Relaxed structures from a DFT study of an ordered monolayer of the amine C8H19N (R-NH2 → RNH2*, R = octyl) on bare monoclinic ZrO2(-111)

They can include metastable forms, forms that only their symmetry keeps from distorting, and reference structures, such as a clean host or a free molecule. Many lattices were held, and may come from another functional. Learned potentials proposed many of the starting structures, and made any amorphous part.

A slab (16 C, 38 H, 2 N, 24 O and 12 Zr atoms), relaxed in rev-vdW-DF2 with the first 12 atoms held:
92
Lattice="6.3199 3.705 0 -5.6504 3.705 0 0 0 42" pbc="T T F"
O -3.968 3.232 1
O 5.032 4.147 1.446
O -1.214 4.237 1.537
Zr -2.443 2.347 1.899
O 2.582 4.364 1.927
O 1.8 2.027 2.142
Zr 3.832 2.599 2.155
Zr 0.589 0.353 2.428
Zr 0.657 3.833 2.431
O 0.226 5.848 2.948
O -0.562 2.257 3.149
O -3.377 3.098 3.498
O 3.753 2.919 4.145
O 1.034 3.903 4.523
O 0.248 0.302 4.737
Zr -0.106 5.768 5.059
Zr -0.275 2.279 5.33
O -1.383 4.167 5.322
Zr -3.367 3.575 5.534
O -2.251 1.721 5.553
Zr 2.785 3.841 5.77
O 1.789 1.867 6.118
O 1.644 5.689 6.315
O 4.591 3.034 6.631
O -0.32 2.557 7.401
O -3.08 3.594 7.749
O 2.445 3.724 7.873
Zr 1.421 1.776 8.393
Zr 2.042 5.704 8.507
Zr 4.525 3.272 8.613
O 0.023 5.141 8.613
O -5.391 3.788 8.913
Zr -1.224 3.539 8.988
O -2.322 1.55 9.301
O -2.34 5.491 9.401
O 0.445 2.722 9.9
H 1.255 4.099 10.622
N 1.669 5.055 10.807
H -0.238 5.802 11.172
H 2.575 4.917 11.267
H -2.205 2.541 11.43
N -1.808 3.487 11.413
H 1.058 6.948 11.492
H -3.639 4.497 11.566
C 0.77 5.889 11.616
H -0.879 3.408 11.843
H -2.236 5.479 11.855
C -2.662 4.488 12.078
C 0.692 5.568 13.109
H 0.227 4.578 13.278
H 4.561 3.053 13.375
H 1.715 5.49 13.528
H -0.258 0.224 13.64
H 1.022 1.868 13.629
C -2.851 4.336 13.587
H -3.358 3.381 13.82
C -0.086 6.666 13.834
H 2.515 2.75 13.917
H -1.865 4.286 14.086
C 1.994 1.803 14.157
C -0.239 6.48 15.34
H 3.654 4.019 15.522
H -0.757 5.527 15.551
C 1.755 1.732 15.665
H -0.004 2.995 15.676
H -1.15 1.176 15.768
H 0.763 6.382 15.804
H 1.22 0.796 15.914
H 1.506 3.863 15.937
C 4.652 3.931 15.993
H 2.727 1.667 16.189
C 0.971 2.93 16.2
C 4.486 3.791 17.505
H 3.974 2.838 17.735
C 0.732 2.896 17.71
H -1.016 4.162 17.671
H 2.712 5.012 17.683
H -2.104 2.193 17.917
H 0.495 5.029 17.931
H 0.195 1.969 17.98
H 5.485 3.71 17.98
C 3.713 4.942 18.147
H 1.704 2.841 18.235
C -0.05 4.11 18.212
C -0.306 4.112 19.718
C 3.574 4.779 19.66
H 3.048 3.842 19.91
H -0.888 3.23 20.026
H -0.867 5.008 20.029
H 4.564 4.735 20.145
H 3.013 5.61 20.115
H 0.64 4.1 20.282

A slab (16 C, 38 H, 2 N, 24 O and 12 Zr atoms), relaxed in rev-vdW-DF2 with the first 12 atoms held:
92
Lattice="6.3199 3.705 0 -5.6504 3.705 0 0 0 42" pbc="T T F"
O -3.968 3.232 1
O 5.032 4.147 1.446
O -1.214 4.237 1.537
Zr -2.443 2.347 1.899
O 2.582 4.364 1.927
O 1.8 2.027 2.142
Zr 3.832 2.599 2.155
Zr 0.589 0.353 2.428
Zr 0.657 3.833 2.431
O 0.226 5.848 2.948
O -0.562 2.257 3.149
O -3.377 3.098 3.498
O 3.754 2.919 4.144
O 1.035 3.905 4.523
O 0.248 0.301 4.739
Zr -0.105 5.768 5.061
Zr -0.274 2.278 5.33
O -1.382 4.166 5.322
Zr -3.363 3.575 5.535
O -2.25 1.721 5.551
Zr 2.787 3.842 5.769
O 1.793 1.869 6.115
O 1.645 5.689 6.319
O 4.583 3.027 6.633
O -0.323 2.547 7.398
O -3.079 3.597 7.749
O 2.447 3.721 7.874
Zr 1.438 1.782 8.385
Zr 2.028 5.717 8.508
Zr 4.51 3.266 8.616
O 0.015 5.148 8.606
O -5.407 3.808 8.882
Zr -1.213 3.513 8.993
O -2.348 1.548 9.301
O -2.341 5.469 9.451
O 0.493 2.773 9.87
H 1.227 4.313 10.748
N 1.568 5.296 10.888
H -0.387 5.981 10.974
N -1.754 3.463 11.399
H 2.44 5.249 11.425
H 0.816 7.196 11.402
H -2.772 3.557 11.503
C 0.546 6.135 11.546
H -1.368 4.348 11.739
H -1.754 1.432 11.811
H -0.172 2.198 11.816
C -1.21 2.323 12.168
H -1.923 5.697 12.875
C 0.249 5.857 13.03
H 4.311 3.621 13.109
H 0.393 4.78 13.239
C -1.169 6.286 13.432
C -1.264 2.432 13.695
H 0.977 6.389 13.665
H -3.122 3.525 13.9
H 3.016 5.472 13.883
H -0.63 3.27 14.038
H -0.792 1.52 14.111
C -2.668 2.585 14.272
H 2.108 1.895 14.739
H 2.364 3.637 14.813
C 4.185 2.469 14.928
C 2.704 2.678 15.25
H -1.147 5.181 15.299
H 4.796 3.206 15.483
C -2.73 2.577 15.802
H -4.584 3.678 15.932
H 1.534 5.631 15.926
H -2.298 1.631 16.182
H -2.09 3.385 16.205
C -4.155 2.739 16.333
H 0.331 2.016 16.544
H 0.531 3.766 16.557
C 2.382 2.667 16.744
C 0.889 2.835 17.035
H 2.74 1.721 17.194
H 2.95 3.472 17.249
H 5.821 3.824 17.918
H -0.008 5.774 17.918
C 2.045 6.451 17.857
H -3.662 3.567 18.277
H 2.475 5.517 18.267
C 0.598 6.599 18.337
C 0.559 2.862 18.525
H -0.523 2.976 18.702
H 0.883 1.933 19.02
H 1.07 3.698 19.029
C 0.459 6.614 19.859
H 5.058 3.018 20.167
H -5.293 3.743 20.304
H 0.843 5.681 20.304

A slab (16 C, 38 H, 2 N, 24 O and 12 Zr atoms), relaxed in rev-vdW-DF2 with the first 12 atoms held:
92
Lattice="6.3199 3.705 0 -5.6504 3.705 0 0 0 42" pbc="T T F"
O -3.968 3.232 1
O 5.032 4.147 1.446
O -1.214 4.237 1.537
Zr -2.443 2.347 1.899
O 2.582 4.364 1.927
O 1.8 2.027 2.142
Zr 3.832 2.599 2.155
Zr 0.589 0.353 2.428
Zr 0.657 3.833 2.431
O 0.226 5.848 2.948
O -0.562 2.257 3.149
O -3.377 3.098 3.498
O 3.774 2.98 4.149
O 1.053 3.923 4.523
O 0.243 0.306 4.753
Zr -0.119 5.779 5.078
O -1.415 4.175 5.168
Zr -0.272 2.307 5.291
Zr -3.359 3.608 5.524
O -2.219 1.731 5.652
Zr 2.823 3.824 5.799
O 1.766 1.904 6.097
O 1.648 5.676 6.325
O 4.534 2.884 6.708
O -0.231 2.893 7.319
O -3.064 3.686 7.663
O 2.478 3.776 7.944
Zr 1.425 1.854 8.362
Zr 2.001 5.815 8.4
O 0.172 0.209 8.537
Zr 4.48 3.312 8.794
Zr -1.208 3.578 8.917
O 0.109 5.265 9.002
O -2.47 1.783 9.344
O -2.39 5.42 9.444
O 0.299 2.624 9.866
N 5.007 3.671 11.081
H 4.7 4.653 11.094
H 6.043 3.694 11.152
H -3.142 4.338 11.334
H 1.118 1.456 11.471
N -4.086 4.266 11.73
H -0.858 4.496 11.929
H 3.383 2.739 12.055
H 0.603 5.443 12.137
C 4.455 2.936 12.237
C -0.433 5.339 12.507
H -2.239 2.859 13.141
H 4.521 3.57 13.141
H 2.577 5.639 13.052
C -4.023 4.074 13.182
C -3.267 2.799 13.552
H -5.059 4.009 13.568
H -3.555 4.933 13.709
H -0.103 2.865 13.907
H 1.388 3.809 13.956
C -0.411 5.013 14
C 0.365 3.752 14.377
H -1.447 4.932 14.381
H 0.031 5.874 14.538
H -1.421 1.344 15.048
H 3.391 4.131 15.02
C -3.202 2.572 15.065
H -2.734 3.451 15.546
C 3.877 5.014 15.474
H 2.088 6.231 15.471
H 0.728 1.42 15.919
H 2.228 2.347 15.933
C 0.439 3.566 15.894
C 1.201 2.323 16.349
H -0.589 3.532 16.305
H 0.906 4.463 16.343
H 4.254 2.662 16.917
H 5.757 3.582 16.943
C 3.973 4.808 16.987
C 4.739 3.543 17.379
H 2.953 4.768 17.417
H -1.864 1.985 17.45
C 1.275 2.182 17.87
H -4.095 3.725 17.934
H -2.582 4.649 17.932
H 0.249 2.162 18.282
H 1.75 3.083 18.297
C -3.615 4.639 18.316
H -0.525 4.865 18.849
C 4.847 3.327 18.89
H 0.992 5.788 18.877
H 3.831 3.29 19.325
H 5.339 4.205 19.349
C -0.039 5.762 19.266
H -3.564 4.559 19.414
H 0.02 5.633 20.358

A slab (8 C, 19 H, 1 N, 24 O and 12 Zr atoms), relaxed in rev-vdW-DF2 with the first 12 atoms held:
64
Lattice="6.3199 3.705 0 -5.6504 3.705 0 0 0 42" pbc="T T F"
O -3.968 3.232 1
O 5.032 4.147 1.446
O -1.214 4.237 1.537
Zr -2.443 2.347 1.899
O 2.582 4.364 1.927
O 1.8 2.027 2.142
Zr 3.832 2.599 2.155
Zr 0.589 0.353 2.428
Zr 0.657 3.833 2.431
O 0.226 5.848 2.948
O -0.562 2.257 3.149
O -3.377 3.098 3.498
O 3.777 2.984 4.147
O 1.054 3.925 4.522
O 0.244 0.31 4.751
Zr -0.119 5.779 5.076
O -1.415 4.177 5.157
Zr -0.271 2.311 5.297
Zr -3.357 3.616 5.523
O -2.214 1.734 5.667
Zr 2.824 3.826 5.792
O 1.767 1.907 6.095
O 1.655 5.681 6.308
O 4.532 2.877 6.709
O -0.215 2.94 7.318
O -3.048 3.696 7.671
O 2.472 3.779 7.927
Zr 1.432 1.865 8.369
Zr 2.007 5.81 8.373
O 0.181 0.215 8.47
Zr 4.491 3.342 8.784
Zr -1.205 3.604 8.918
O 0.131 5.279 9.038
O -2.465 1.758 9.314
O -2.376 5.454 9.439
O 0.267 2.59 9.866
H -4.134 3.296 10.775
H -0.754 1.038 10.887
N 5.132 3.815 11.053
H 4.24 3.999 11.523
H 0.265 5.631 11.614
H -1.727 3.04 11.682
C -4.505 3.442 11.808
C 0.364 6.689 11.915
H 1.197 0.83 11.968
H 0.6 3.015 12.566
H 2.737 5.342 12.559
C -2.129 3.248 12.693
C -3.564 2.724 12.771
H -2.135 4.348 12.804
H 0.045 6.766 12.972
H 3.002 2.813 13.362
H -1.19 1.53 13.622
C 0.254 3.14 13.611
C -1.186 2.633 13.728
H -3.943 2.837 13.806
H 0.277 4.229 13.813
H 1.179 1.342 14.372
C 2.667 2.914 14.41
C 1.223 2.431 14.559
H -1.572 2.84 14.747
H 2.763 3.976 14.689
H 3.361 2.334 15.041
H 0.891 2.572 15.604

A slab (8 C, 19 H, 1 N, 24 O and 12 Zr atoms), relaxed in rev-vdW-DF2 with the first 12 atoms held:
64
Lattice="6.3199 3.705 0 -5.6504 3.705 0 0 0 42" pbc="T T F"
O -3.968 3.232 1
O 5.032 4.147 1.446
O -1.214 4.237 1.537
Zr -2.443 2.347 1.899
O 2.582 4.364 1.927
O 1.8 2.027 2.142
Zr 3.832 2.599 2.155
Zr 0.589 0.353 2.428
Zr 0.657 3.833 2.431
O 0.226 5.848 2.948
O -0.562 2.257 3.149
O -3.377 3.098 3.498
O 3.758 2.942 4.148
O 1.039 3.905 4.52
O 0.248 0.301 4.743
Zr -0.109 5.768 5.065
Zr -0.27 2.281 5.302
O -1.392 4.17 5.284
Zr -3.368 3.576 5.539
O -2.239 1.723 5.581
Zr 2.787 3.843 5.785
O 1.793 1.874 6.12
O 1.642 5.676 6.319
O 4.571 3.006 6.655
O -0.276 2.651 7.358
O -3.084 3.609 7.727
O 2.459 3.734 7.916
Zr 1.447 1.795 8.402
Zr 2.035 5.738 8.53
Zr 4.515 3.262 8.645
O 0.029 5.176 8.647
O -5.417 3.833 8.811
Zr -1.195 3.51 8.917
O -2.303 1.607 9.296
O -2.347 5.437 9.462
O 0.4 2.729 9.88
H 1.412 4.174 10.676
N 1.73 5.157 10.838
H 0.415 0.421 11.101
H 2.665 5.115 11.257
H -0.235 5.703 11.317
C 0.77 5.797 11.77
H 2.165 2.056 11.992
C -5.231 3.558 12.045
H -3.063 3.366 12.234
H -0.405 0.27 12.649
H 0.736 5.228 12.721
C -3.917 3.806 12.788
C 1.992 1.597 12.983
H 3.662 3.835 13.062
H 1.074 2.07 13.383
H -1.573 5.122 13.552
H -3.941 3.294 13.771
C 3.158 1.913 13.918
C 3.408 3.415 14.058
H -1.303 2.001 14.16
H 2.467 3.914 14.364
H 5.447 3.264 14.766
H -2.692 5.186 14.918
C -1.565 1.579 15.145
C 4.511 3.778 15.053
H -2.468 2.105 15.496
H -0.745 1.818 15.841
H 4.242 3.382 16.049

A slab (8 C, 19 H, 1 N, 24 O and 12 Zr atoms), relaxed in rev-vdW-DF2 with the first 12 atoms held:
64
Lattice="6.3199 3.705 0 -5.6504 3.705 0 0 0 42" pbc="T T F"
O -3.968 3.232 1
O 5.032 4.147 1.446
O -1.214 4.237 1.537
Zr -2.443 2.347 1.899
O 2.582 4.364 1.927
O 1.8 2.027 2.142
Zr 3.832 2.599 2.155
Zr 0.589 0.353 2.428
Zr 0.657 3.833 2.431
O 0.226 5.848 2.948
O -0.562 2.257 3.149
O -3.377 3.098 3.498
O 3.775 2.977 4.149
O 1.052 3.923 4.524
O 0.244 0.306 4.753
Zr -0.12 5.778 5.079
O -1.414 4.175 5.171
Zr -0.27 2.306 5.294
Zr -3.357 3.608 5.526
O -2.219 1.729 5.646
Zr 2.823 3.824 5.795
O 1.772 1.903 6.097
O 1.648 5.675 6.322
O 4.541 2.89 6.713
O -0.233 2.895 7.316
O -3.065 3.668 7.668
O 2.478 3.777 7.932
Zr 1.433 1.862 8.372
Zr 2.009 5.8 8.394
O 0.182 0.211 8.57
Zr 4.493 3.341 8.787
Zr -1.203 3.582 8.92
O 0.119 5.271 9.014
O -2.453 1.743 9.346
O -2.381 5.424 9.421
O 0.319 2.653 9.853
H -4.525 3.588 10.838
N 4.713 3.335 11.192
H 3.764 3.644 11.443
H -0.891 6.045 11.438
H -0.601 1.43 11.586
H -2.063 3.78 11.727
C -4.866 3.516 11.886
C 5.703 4.108 11.982
H 1.438 6.147 12.153
H 1.787 1.627 12.46
H 0.304 3.958 12.64
C -2.465 3.705 12.757
C -3.883 4.273 12.779
H -2.491 2.625 12.991
H 5.399 4.142 13.048
H 2.686 4.218 13.516
H -1.529 5.504 13.516
C -0.08 3.905 13.679
C -1.52 4.416 13.726
H -4.258 4.266 13.822
H -0.064 2.83 13.943
H 0.825 5.746 14.367
C 2.301 4.167 14.551
C 0.858 4.668 14.616
H -1.91 4.313 14.758
H 2.37 3.115 14.874
H 2.975 4.762 15.188
H 0.485 4.585 15.655
